Relaxed structures from a DFT study of Bi on In's site in free-standing monolayer InSe

They can include metastable forms and reference structures, such as a clean host or a free molecule. Learned potentials proposed many of the starting structures, and made any amorphous part.

A slab (BiIn71Se72, charge -2), relaxed in r2SCAN+rVV10:
144
Lattice="24.0428 0 0 -12.0214 20.8217 0 0 0 21" pbc="T T F"
Se 7.998 2.315 7.62
Se 12.024 2.312 7.589
Se 16.044 2.313 7.603
Se 0 2.358 7.624
Se 2.004 5.815 7.585
Se 6.004 5.765 7.609
Se 10.014 5.782 7.578
Se 14.023 5.783 7.575
Se 18.031 5.769 7.588
Se -4.002 9.267 7.566
Se 0.002 9.253 7.604
Se 4.015 9.262 7.586
Se 8.015 9.257 7.587
Se 12.018 9.26 7.575
Se 16.026 9.26 7.575
Se -6.004 12.737 7.575
Se -1.995 12.73 7.599
Se 2.019 12.734 7.602
Se 6.025 12.742 7.601
Se 10.026 12.743 7.604
Se 14.013 12.746 7.597
Se -8.015 16.211 7.643
Se -4.006 16.206 7.616
Se 0.016 16.203 7.609
Se 4.04 16.213 7.633
Se -9.993 19.671 7.645
Se -1.996 19.667 7.601
Se 2.027 19.666 7.606
Se 3.972 2.303 7.705
Se 20.067 2.283 7.74
Se -2.002 5.77 7.661
Se 8.06 16.235 7.715
Se 11.999 16.243 7.713
Se -6.02 19.679 7.656
Se 6.067 19.687 7.717
Se 10.029 19.68 7.677
In 12.018 6.943 8.846
In 16.033 6.939 8.848
In -6.004 10.419 8.84
In 14.021 10.424 8.85
In 8.017 0 8.897
In 16.044 0.01 8.908
In 5.983 3.46 8.923
In 10.012 3.469 8.863
In 14.035 3.468 8.859
In 18.042 3.468 8.912
In 0.02 6.935 8.914
In 3.995 6.941 8.883
In 8.003 6.935 8.858
In -4.016 6.953 8.861
In -2 10.406 8.868
In 2.011 10.407 8.869
In 6.009 10.419 8.864
In 10.016 10.423 8.859
In -8.01 13.884 8.87
In -4.005 13.885 8.871
In 0.012 13.883 8.874
In 4.023 13.89 8.887
In 8.025 13.89 8.905
In 12.018 13.905 8.909
In -10.009 17.399 8.945
In -6.008 17.369 8.919
In -1.995 17.358 8.882
In 2.024 17.358 8.891
In 0.013 20.819 8.868
In 0.034 0.056 9.039
In -1.949 3.458 8.989
In 1.96 3.527 8.996
In 6.03 17.365 8.966
In -8.047 20.818 8.999
In 10.034 17.443 9.058
In 8.094 20.799 9.067
In 10.023 3.47 11.645
In 14.028 3.471 11.643
In 8.006 6.936 11.64
In 12.016 6.943 11.629
In 16.024 6.941 11.631
In 19.996 7.001 11.636
In -6.009 10.422 11.624
In 5.996 10.394 11.647
In 10.015 10.417 11.642
In 14.018 10.418 11.633
In -7.99 13.848 11.649
In 16.02 0.003 11.687
In 6.006 3.463 11.709
In 18.021 3.466 11.691
In 0.049 6.879 11.704
In 3.963 6.895 11.668
In -1.991 10.389 11.654
In 2.01 10.393 11.655
In -3.995 13.869 11.655
In 0.012 13.873 11.657
In 4.015 13.876 11.673
In 8.003 13.864 11.683
In 12.011 13.899 11.691
In -9.979 17.314 11.729
In -1.988 17.35 11.668
In -5.991 17.356 11.705
In 2.018 17.351 11.677
In -3.973 20.814 11.679
In 0.014 20.818 11.651
In 1.892 3.085 11.758
In -2.023 3.525 11.786
In 6.024 17.357 11.751
In -8.019 20.815 11.785
In 10.008 17.493 11.862
In 8.124 20.752 11.872
Bi 0.47 0.362 11.963
Se 8.056 2.315 12.945
Se 12.028 2.317 12.918
Se 2.036 5.706 12.917
Se 6.026 5.804 12.937
Se 10.024 5.79 12.912
Se 14.015 5.793 12.908
Se 18.01 5.813 12.927
Se -2.08 5.919 12.939
Se 0.011 9.248 12.927
Se 4.01 9.24 12.924
Se 12.022 9.25 12.908
Se -4.03 9.3 12.931
Se 8.018 9.251 12.913
Se 16.026 9.261 12.895
Se -5.991 12.702 12.931
Se -1.989 12.711 12.922
Se 2.006 12.711 12.931
Se 5.997 12.688 12.945
Se 14.033 12.709 12.927
Se -3.97 16.168 12.943
Se 0.011 16.182 12.937
Se -1.96 19.657 12.946
Se 15.995 2.328 12.956
Se 19.981 2.341 12.999
Se 10.018 12.7 12.95
Se -7.951 16.107 12.956
Se 7.992 16.123 12.986
Se 3.989 16.172 12.97
Se 12.039 16.173 12.992
Se -5.899 19.643 12.99
Se 1.987 19.661 12.951
Se 5.938 19.673 12.993
Se 4.099 2.308 13.07
Se -9.692 19.407 13.223
Se -0.189 2.823 13.434
Se 9.751 19.511 13.404

A slab (BiIn71Se72, charge -2, net moment 2 μB), relaxed in r2SCAN+rVV10:
144
Lattice="24.0428 0 0 -12.0214 20.8217 0 0 0 21" pbc="T T F"
Se 0.002 2.387 7.536
Se -9.915 19.606 7.453
Se 9.917 19.605 7.453
Se 7.994 2.318 7.643
Se 12.023 2.315 7.636
Se 16.053 2.319 7.643
Se 6.001 5.766 7.642
Se 10.016 5.78 7.628
Se 14.031 5.78 7.628
Se 18.045 5.765 7.642
Se -3.997 9.244 7.63
Se 4.001 9.244 7.632
Se 8.012 9.248 7.628
Se 12.023 9.25 7.617
Se 16.034 9.248 7.628
Se -6.005 12.722 7.617
Se -2.001 12.719 7.64
Se 2.006 12.719 7.64
Se 6.009 12.722 7.618
Se 10.026 12.729 7.616
Se 14.02 12.729 7.616
Se -4.008 16.199 7.634
Se 0.002 16.199 7.637
Se 4.012 16.199 7.635
Se -2.006 19.668 7.631
Se 2.011 19.668 7.632
Se -1.991 5.743 7.733
Se 1.995 5.742 7.732
Se 0.002 9.236 7.655
Se -8.021 16.198 7.668
Se 8.025 16.199 7.669
Se 12.023 16.233 7.698
Se -6.027 19.679 7.684
Se 6.032 19.679 7.686
Se 3.947 2.304 7.769
Se 20.099 2.303 7.769
In 12.022 20.751 8.698
In 8.007 0.003 8.923
In 16.04 0.003 8.924
In 10.005 3.464 8.906
In 14.041 3.464 8.906
In -4 6.931 8.933
In 4.003 6.93 8.934
In 8.001 6.929 8.904
In 12.023 6.938 8.895
In 16.046 6.929 8.903
In -5.998 10.411 8.895
In -2 10.399 8.917
In 2.003 10.399 8.918
In 6.002 10.411 8.896
In 10.02 10.419 8.891
In 14.027 10.419 8.89
In -8.014 13.879 8.902
In -4.011 13.885 8.904
In 0.002 13.882 8.908
In 4.015 13.885 8.905
In 8.018 13.88 8.902
In 12.023 13.901 8.908
In -6.015 17.356 8.933
In -2.009 17.356 8.909
In 2.013 17.356 8.91
In 6.019 17.356 8.934
In 0.002 20.816 8.904
In 5.985 3.46 8.952
In 18.062 3.459 8.952
In 0.003 6.932 8.984
In -10.013 17.441 8.953
In 10.017 17.441 8.955
In -8.104 20.769 8.984
In 8.109 20.769 8.986
In -1.893 3.405 9.063
In 1.896 3.405 9.064
Bi 0.007 0.186 11.556
In 8.015 0 11.703
In 16.031 0.001 11.703
In 5.979 3.46 11.73
In 10.006 3.466 11.69
In 14.039 3.467 11.69
In 18.067 3.461 11.731
In 8.005 6.932 11.688
In 12.023 6.939 11.678
In 16.041 6.932 11.688
In -4.009 6.962 11.71
In 4.012 6.961 11.711
In -6.004 10.421 11.679
In -2.002 10.41 11.704
In 2.006 10.41 11.705
In 6.009 10.422 11.679
In 10.022 10.42 11.675
In 14.025 10.42 11.674
In -8.01 13.878 11.68
In -4.012 13.888 11.691
In 0.002 13.887 11.692
In 4.016 13.888 11.691
In 8.014 13.878 11.68
In 12.023 13.906 11.687
In -6.017 17.361 11.717
In -2.007 17.358 11.695
In 2.011 17.358 11.696
In 6.022 17.361 11.718
In 0.002 20.817 11.688
In 0.002 6.938 11.769
In -10.016 17.48 11.755
In 10.022 17.484 11.757
In -8.138 20.76 11.783
In 8.143 20.76 11.786
In -1.851 3.395 11.871
In 1.853 3.393 11.872
Se 8.019 9.257 12.945
Se 12.023 9.252 12.948
Se 16.028 9.258 12.944
Se -8.004 16.156 12.949
Se 8.01 16.157 12.949
Se 12.024 16.203 12.943
Se 4.003 2.298 12.995
Se 8.021 2.318 12.982
Se 12.023 2.317 12.954
Se 16.024 2.319 12.982
Se 20.043 2.299 12.997
Se -2.047 5.85 13
Se 2.05 5.849 13
Se 6.022 5.794 12.986
Se 10.024 5.787 12.957
Se 14.022 5.788 12.957
Se 18.024 5.794 12.986
Se -4.021 9.287 12.979
Se 0.002 9.293 12.998
Se 4.025 9.287 12.979
Se -6.007 12.72 12.964
Se -2.003 12.736 12.962
Se 2.007 12.736 12.963
Se 6.011 12.72 12.964
Se 10.023 12.718 12.957
Se 14.024 12.719 12.956
Se -3.994 16.19 12.974
Se 0.002 16.2 12.963
Se 3.999 16.19 12.974
Se -5.974 19.671 12.97
Se -1.989 19.667 12.972
Se 1.992 19.667 12.972
Se 5.979 19.672 12.969
Se -9.814 19.526 13.303
Se 9.819 19.528 13.306
Se 0 2.762 13.547

A slab (BiIn71Se72, charge +2), relaxed in HSE06:
144
Lattice="24.2335 0 0 -12.1167 20.9868 0 0 0 21" pbc="T T F"
Se 4.077 2.354 7.823
Se 20.156 2.354 7.823
Se 0 2.508 7.791
Se 12.117 16.279 7.824
Se -9.944 19.734 7.792
Se 9.943 19.733 7.792
Se 8.094 2.333 7.881
Se 12.117 2.331 7.887
Se 16.139 2.333 7.881
Se -2.028 5.848 7.87
Se 2.028 5.848 7.87
Se 6.068 5.843 7.881
Se 10.101 5.832 7.888
Se 14.133 5.832 7.888
Se 18.166 5.843 7.881
Se -4.041 9.335 7.884
Se 0 9.333 7.879
Se 4.041 9.335 7.884
Se 8.077 9.329 7.887
Se 12.117 9.324 7.888
Se 16.157 9.329 7.887
Se -6.053 12.821 7.885
Se -2.018 12.826 7.885
Se 2.018 12.826 7.885
Se 6.053 12.821 7.884
Se 10.09 12.811 7.882
Se 14.143 12.811 7.882
Se -8.066 16.307 7.871
Se -4.035 16.321 7.88
Se 0 16.322 7.885
Se 4.034 16.321 7.88
Se 8.066 16.307 7.871
Se -6.038 19.819 7.871
Se -2.012 19.819 7.885
Se 2.012 19.819 7.885
Se 6.038 19.819 7.871
In 0 0 8.059
In 8.108 0.007 9.139
In 12.117 0.004 9.148
In 16.125 0.007 9.139
In 4.132 0.069 9.11
In 20.101 0.069 9.109
In 2.125 3.544 9.109
In 6.106 3.526 9.129
In 10.113 3.508 9.147
In 14.121 3.508 9.147
In 18.127 3.526 9.129
In 22.109 3.544 9.108
In 0 7.016 9.128
In 4.06 7.019 9.138
In 8.094 7.005 9.146
In 12.117 6.996 9.149
In 16.14 7.005 9.146
In 20.174 7.019 9.138
In -2.02 10.5 9.141
In 2.02 10.5 9.141
In 6.062 10.492 9.147
In 10.098 10.476 9.147
In 14.136 10.476 9.147
In 18.172 10.492 9.147
In 12.117 13.937 9.13
In -4.033 13.988 9.142
In 0 13.991 9.143
In 4.033 13.987 9.142
In 8.068 13.962 9.139
In 16.165 13.962 9.139
In 10.11 17.375 9.109
In 14.124 17.376 9.109
In -6.041 17.48 9.129
In -2.013 17.487 9.142
In 2.013 17.486 9.142
In 6.041 17.479 9.129
Bi 0 0.001 11.701
In 4.108 0.049 11.906
In 8.097 0.008 11.942
In 12.117 0.004 11.95
In 16.137 0.008 11.942
In 20.125 0.049 11.906
In 2.096 3.533 11.905
In 6.094 3.519 11.935
In 10.11 3.506 11.949
In 14.124 3.506 11.948
In 18.14 3.519 11.935
In 22.137 3.533 11.905
In 0 7.012 11.924
In 4.055 7.008 11.941
In 8.091 7.003 11.948
In 16.143 7.003 11.948
In 20.179 7.008 11.941
In -2.02 10.498 11.942
In 2.02 10.498 11.942
In 6.061 10.492 11.949
In 10.098 10.479 11.949
In 14.136 10.479 11.949
In 18.172 10.492 11.949
In -4.035 13.989 11.942
In 0 13.991 11.944
In 4.035 13.989 11.942
In 8.075 13.972 11.942
In 12.117 13.951 11.936
In 16.158 13.972 11.942
In 10.105 17.405 11.906
In 14.128 17.405 11.906
In -6.044 17.481 11.925
In -2.015 17.488 11.943
In 2.015 17.488 11.943
In 6.044 17.481 11.925
In 12.117 6.996 11.952
Se 0 2.271 13.098
Se -10.151 19.852 13.099
Se 10.15 19.852 13.098
Se 4.048 2.338 13.195
Se 8.079 2.333 13.199
Se 12.117 2.331 13.209
Se 16.155 2.333 13.199
Se 20.186 2.338 13.195
Se -2.009 5.812 13.182
Se 2.01 5.812 13.182
Se 6.059 5.831 13.198
Se 10.097 5.83 13.208
Se 14.136 5.83 13.208
Se 18.174 5.831 13.198
Se -4.035 9.324 13.201
Se 0 9.318 13.195
Se 4.035 9.324 13.201
Se 8.076 9.329 13.208
Se 12.117 9.328 13.208
Se 16.157 9.329 13.208
Se -6.059 12.831 13.202
Se -2.02 12.825 13.2
Se 2.02 12.825 13.2
Se 6.059 12.83 13.202
Se 10.097 12.825 13.199
Se 14.136 12.825 13.199
Se -8.089 16.341 13.183
Se -4.047 16.328 13.196
Se 0 16.324 13.2
Se 4.047 16.328 13.196
Se 8.088 16.341 13.183
Se 12.117 16.314 13.195
Se -6.079 19.822 13.183
Se -2.024 19.819 13.202
Se 2.024 19.819 13.202
Se 6.079 19.822 13.183

A slab (BiIn71Se72, charge +2), relaxed in HSE06:
144
Lattice="24.2335 0 0 -12.1167 20.9868 0 0 0 21" pbc="T T F"
Se 4.075 2.352 7.826
Se 20.156 2.352 7.826
Se -0.001 2.508 7.789
Se 12.116 16.277 7.828
Se -9.945 19.731 7.791
Se 9.942 19.73 7.793
Se 8.093 2.331 7.882
Se 12.116 2.328 7.89
Se 16.138 2.331 7.883
Se -2.03 5.847 7.873
Se 2.027 5.847 7.873
Se 6.066 5.842 7.882
Se 10.099 5.83 7.891
Se 14.131 5.83 7.891
Se 18.164 5.842 7.882
Se -4.042 9.333 7.888
Se -0.001 9.332 7.883
Se 4.039 9.333 7.888
Se 8.075 9.327 7.89
Se 12.115 9.322 7.891
Se 16.155 9.327 7.89
Se -6.054 12.819 7.889
Se -2.019 12.825 7.889
Se 2.017 12.825 7.889
Se 6.051 12.819 7.888
Se 10.089 12.809 7.884
Se 14.142 12.809 7.883
Se -8.067 16.305 7.875
Se -4.035 16.318 7.884
Se -0.001 16.32 7.89
Se 4.033 16.319 7.884
Se 8.064 16.304 7.875
Se -6.039 19.817 7.874
Se -2.014 19.816 7.888
Se 2.011 19.816 7.888
Se 6.036 19.817 7.875
In 24.232 -0.002 8.051
In 8.106 0.005 9.142
In 16.124 0.005 9.142
In 4.129 0.065 9.111
In 20.1 0.066 9.112
In 2.121 3.542 9.11
In 6.105 3.524 9.13
In 10.111 3.505 9.149
In 14.12 3.505 9.149
In 18.126 3.524 9.131
In 22.11 3.542 9.111
In -0.001 7.015 9.131
In 4.059 7.016 9.141
In 8.092 7.002 9.149
In 16.139 7.002 9.149
In 20.172 7.016 9.141
In -2.021 10.498 9.145
In 2.019 10.499 9.145
In 10.096 10.474 9.15
In 14.134 10.474 9.15
In 12.116 13.934 9.132
In -4.035 13.986 9.146
In -0.001 13.99 9.148
In 4.032 13.986 9.146
In 8.067 13.959 9.143
In 16.163 13.96 9.143
In 10.108 17.373 9.113
In 14.123 17.375 9.112
In -6.042 17.477 9.133
In -2.015 17.484 9.146
In 2.012 17.484 9.146
In 6.039 17.477 9.134
In 12.115 0.002 9.151
In 12.115 6.994 9.152
In 6.06 10.489 9.151
In 18.17 10.49 9.151
Bi 24.232 -0.002 11.709
In 4.104 0.045 11.908
In 8.094 0.007 11.945
In 16.136 0.006 11.945
In 20.126 0.046 11.908
In 2.092 3.53 11.907
In 6.093 3.517 11.937
In 18.138 3.517 11.937
In 22.139 3.53 11.907
In -0.001 7.01 11.927
In 4.054 7.005 11.944
In 20.177 7.005 11.944
In -2.021 10.496 11.946
In 2.019 10.496 11.946
In 12.116 13.948 11.939
In -4.037 13.987 11.947
In -0.001 13.989 11.949
In 4.034 13.987 11.947
In 8.075 13.97 11.946
In 16.156 13.969 11.946
In 10.104 17.405 11.909
In 14.127 17.406 11.909
In -6.045 17.479 11.929
In -2.017 17.486 11.947
In 2.014 17.486 11.947
In 6.043 17.479 11.93
In 12.115 0.002 11.953
In 10.108 3.504 11.951
In 14.123 3.504 11.951
In 8.089 7 11.951
In 12.115 6.994 11.954
In 16.142 7 11.951
In 6.06 10.49 11.953
In 10.097 10.478 11.952
In 14.134 10.477 11.952
In 18.17 10.49 11.953
Se -0.001 2.269 13.106
Se -10.152 19.85 13.106
Se 10.149 19.85 13.105
Se 4.046 2.335 13.194
Se 8.077 2.331 13.202
Se 12.115 2.329 13.211
Se 16.154 2.331 13.202
Se 20.185 2.336 13.195
Se -2.011 5.809 13.184
Se 2.008 5.809 13.184
Se 6.058 5.828 13.201
Se 10.096 5.828 13.211
Se 14.135 5.828 13.211
Se 18.173 5.828 13.202
Se -4.037 9.321 13.205
Se -0.001 9.317 13.2
Se 4.034 9.321 13.205
Se 8.076 9.326 13.211
Se 12.115 9.325 13.211
Se 16.155 9.326 13.211
Se -6.061 12.828 13.206
Se -2.022 12.823 13.205
Se 2.019 12.823 13.205
Se 6.059 12.828 13.206
Se 10.097 12.822 13.203
Se 14.134 12.822 13.203
Se -8.09 16.339 13.186
Se -4.048 16.326 13.201
Se -0.001 16.322 13.205
Se 4.046 16.326 13.201
Se 8.088 16.339 13.187
Se 12.116 16.311 13.197
Se -6.081 19.82 13.186
Se -2.026 19.818 13.205
Se 2.023 19.818 13.206
Se 6.078 19.82 13.186

A slab (BiIn71Se72, charge +1, net moment 1 μB), relaxed in HSE06:
144
Lattice="24.2335 0 0 -12.1167 20.9868 0 0 0 21" pbc="T T F"
Se 4.05 2.339 7.835
Se 8.084 2.334 7.844
Se 12.117 2.333 7.844
Se 16.15 2.334 7.844
Se 20.183 2.339 7.835
Se 0 2.411 7.81
Se -2.025 5.846 7.842
Se 2.025 5.846 7.843
Se 6.063 5.834 7.844
Se 10.099 5.831 7.844
Se 14.135 5.831 7.844
Se 18.171 5.834 7.844
Se -4.04 9.333 7.841
Se 0 9.332 7.843
Se 4.04 9.333 7.841
Se 8.078 9.328 7.845
Se 12.117 9.326 7.844
Se 16.155 9.328 7.844
Se -6.054 12.822 7.841
Se -2.018 12.826 7.842
Se 2.019 12.826 7.843
Se 6.054 12.822 7.841
Se 10.096 12.82 7.844
Se 14.138 12.82 7.844
Se -8.067 16.311 7.842
Se -4.035 16.321 7.843
Se 0 16.323 7.843
Se 4.035 16.321 7.843
Se 8.067 16.311 7.842
Se 12.117 16.31 7.834
Se -10.028 19.782 7.808
Se -6.042 19.818 7.842
Se -2.014 19.82 7.841
Se 2.014 19.82 7.841
Se 6.042 19.818 7.842
Se 10.029 19.782 7.808
In 0 0 8.802
In 4.081 0.016 9.082
In 8.098 0.005 9.098
In 12.117 0.003 9.099
In 16.136 0.005 9.098
In 20.153 0.016 9.082
In 2.054 3.527 9.083
In 6.079 3.51 9.098
In 10.104 3.504 9.101
In 14.129 3.504 9.101
In 18.154 3.51 9.098
In 22.18 3.527 9.083
In 0 7.01 9.097
In 4.053 7.011 9.098
In 8.086 6.999 9.101
In 12.117 6.996 9.101
In 16.148 6.999 9.101
In 20.181 7.011 9.098
In -6.06 10.493 9.099
In -2.021 10.498 9.098
In 2.021 10.498 9.098
In 6.06 10.493 9.099
In 10.098 10.485 9.101
In 14.135 10.485 9.101
In -4.036 13.988 9.098
In 0 13.992 9.098
In 4.036 13.988 9.098
In 8.071 13.972 9.098
In 12.117 13.968 9.098
In 16.162 13.972 9.098
In 10.09 17.445 9.082
In 14.144 17.445 9.081
In -6.046 17.483 9.097
In -2.015 17.489 9.098
In 2.015 17.489 9.098
In 6.046 17.483 9.097
In 4.115 0.024 11.879
In 8.105 0.006 11.898
In 12.117 0.003 11.9
In 16.129 0.006 11.898
In 20.118 0.024 11.879
In 6.082 3.512 11.9
In 10.105 3.504 11.901
In 14.129 3.504 11.901
In 18.151 3.512 11.9
In 2.078 3.554 11.88
In 22.156 3.554 11.88
In 0 7.014 11.896
In 4.057 7.017 11.898
In 8.087 7 11.901
In 12.117 6.996 11.902
In 16.147 7 11.901
In 20.177 7.017 11.898
In -2.021 10.499 11.898
In 2.021 10.499 11.899
In 6.061 10.493 11.9
In 10.099 10.485 11.901
In 14.135 10.484 11.901
In 18.173 10.493 11.899
In -4.036 13.988 11.898
In 0 13.992 11.898
In 4.036 13.988 11.898
In 8.069 13.966 11.898
In 12.117 13.964 11.9
In 16.165 13.966 11.898
In 10.079 17.411 11.878
In 14.154 17.411 11.878
In -6.043 17.481 11.895
In -2.014 17.489 11.898
In 2.014 17.489 11.898
In 6.044 17.481 11.895
Bi 0 0.002 12.001
Se 4.045 2.336 13.152
Se 8.083 2.333 13.157
Se 12.117 2.332 13.157
Se 16.15 2.333 13.157
Se 20.189 2.336 13.152
Se 0 2.465 13.192
Se 6.062 5.834 13.157
Se 10.099 5.831 13.159
Se 14.135 5.831 13.159
Se 18.172 5.834 13.157
Se -2.026 5.85 13.154
Se 2.026 5.85 13.154
Se -4.04 9.336 13.159
Se 0 9.333 13.154
Se 4.04 9.336 13.159
Se 8.078 9.328 13.157
Se 12.117 9.326 13.159
Se 16.156 9.328 13.157
Se -6.053 12.822 13.159
Se -2.018 12.827 13.155
Se 2.018 12.827 13.155
Se 6.053 12.821 13.159
Se 10.095 12.821 13.157
Se 14.138 12.821 13.157
Se -8.065 16.308 13.153
Se -4.035 16.322 13.154
Se 0 16.322 13.155
Se 4.035 16.322 13.154
Se 8.065 16.308 13.154
Se 12.117 16.317 13.152
Se -9.985 19.756 13.189
Se -6.039 19.818 13.154
Se -2.013 19.819 13.159
Se 2.013 19.819 13.159
Se 6.039 19.818 13.154
Se 9.985 19.756 13.189

A slab (BiIn71Se72, charge +1, net moment 1 μB), relaxed in HSE06:
144
Lattice="24.2335 0 0 -12.1167 20.9868 0 0 0 21" pbc="T T F"
Se 4.05 2.337 7.84
Se 8.084 2.333 7.846
Se 12.117 2.332 7.846
Se 16.15 2.333 7.843
Se 20.185 2.338 7.838
Se 0.001 2.413 7.803
Se -2.024 5.844 7.844
Se 2.025 5.844 7.844
Se 6.063 5.833 7.844
Se 10.099 5.83 7.845
Se 14.135 5.83 7.844
Se 18.171 5.834 7.844
Se -4.04 9.333 7.842
Se 0 9.332 7.842
Se 4.04 9.332 7.84
Se 8.079 9.327 7.844
Se 12.117 9.325 7.844
Se 16.156 9.327 7.845
Se -6.054 12.822 7.843
Se -2.019 12.826 7.844
Se 2.018 12.826 7.842
Se 6.055 12.822 7.84
Se 10.097 12.819 7.843
Se 14.139 12.819 7.844
Se -8.067 16.311 7.846
Se -4.035 16.321 7.845
Se 0 16.322 7.844
Se 4.035 16.321 7.841
Se 8.068 16.311 7.842
Se 12.118 16.311 7.839
Se -10.026 19.78 7.804
Se -6.042 19.818 7.846
Se -2.015 19.819 7.843
Se 2.014 19.819 7.841
Se 6.043 19.818 7.843
Se 10.029 19.781 7.803
In 0.002 0 8.79
In 4.078 0.014 9.086
In 8.098 0.004 9.101
In 12.117 0.002 9.101
In 16.136 0.004 9.098
In 20.156 0.013 9.083
In 2.051 3.525 9.084
In 6.081 3.51 9.1
In 10.104 3.503 9.102
In 14.13 3.503 9.101
In 18.154 3.51 9.098
In 22.183 3.524 9.083
In 0 7.01 9.097
In 4.053 7.011 9.099
In 8.086 6.999 9.101
In 12.117 6.995 9.101
In 16.148 6.999 9.101
In 20.181 7.01 9.099
In -6.06 10.492 9.1
In -2.021 10.497 9.099
In 2.021 10.497 9.098
In 6.061 10.492 9.098
In 10.099 10.485 9.1
In 14.135 10.485 9.101
In -4.036 13.988 9.1
In 0 13.991 9.099
In 4.036 13.988 9.097
In 8.072 13.972 9.097
In 12.117 13.966 9.098
In 16.162 13.971 9.1
In 10.09 17.448 9.083
In 14.144 17.448 9.085
In -6.045 17.482 9.1
In -2.015 17.488 9.1
In 2.015 17.488 9.098
In 6.046 17.481 9.096
In 4.111 0.021 11.883
In 8.104 0.005 11.902
In 12.117 0.002 11.901
In 16.13 0.005 11.898
In 20.123 0.021 11.88
In 2.075 3.549 11.881
In 6.084 3.512 11.902
In 10.105 3.503 11.902
In 14.129 3.503 11.901
In 18.151 3.512 11.9
In 22.16 3.549 11.881
In 0.001 7.013 11.895
In 4.057 7.015 11.899
In 8.087 6.999 11.901
In 12.117 6.995 11.902
In 16.148 6.999 11.901
In 20.177 7.015 11.899
In -6.06 10.492 11.901
In -2.02 10.498 11.899
In 2.021 10.498 11.898
In 6.061 10.492 11.898
In 10.099 10.484 11.9
In 14.135 10.484 11.901
In -4.035 13.987 11.9
In 0 13.991 11.898
In 4.036 13.987 11.897
In 8.07 13.965 11.897
In 12.117 13.962 11.9
In 16.164 13.966 11.901
In 10.08 17.415 11.88
In 14.153 17.416 11.882
In -6.042 17.48 11.898
In -2.014 17.488 11.9
In 2.015 17.488 11.898
In 6.043 17.479 11.894
Bi -0.001 0 11.998
Se 4.045 2.335 13.152
Se 8.084 2.333 13.16
Se 12.118 2.331 13.158
Se 16.151 2.332 13.157
Se 20.19 2.334 13.15
Se 0.001 2.456 13.196
Se -2.025 5.846 13.153
Se 2.026 5.847 13.153
Se 6.063 5.834 13.158
Se 10.099 5.831 13.159
Se 14.135 5.83 13.159
Se 18.172 5.833 13.157
Se -4.039 9.334 13.159
Se 0.001 9.332 13.155
Se 4.04 9.335 13.158
Se 8.078 9.328 13.156
Se 12.117 9.325 13.159
Se 16.156 9.327 13.158
Se -6.052 12.821 13.16
Se -2.017 12.825 13.156
Se 2.019 12.826 13.154
Se 6.053 12.821 13.157
Se 10.095 12.82 13.157
Se 14.138 12.819 13.158
Se -8.066 16.309 13.155
Se -4.034 16.32 13.157
Se 0.001 16.321 13.155
Se 4.036 16.32 13.154
Se 8.066 16.308 13.152
Se 12.116 16.316 13.151
Se -9.991 19.759 13.197
Se -6.041 19.817 13.156
Se -2.012 19.817 13.161
Se 2.014 19.817 13.159
Se 6.041 19.816 13.152
Se 9.989 19.757 13.196
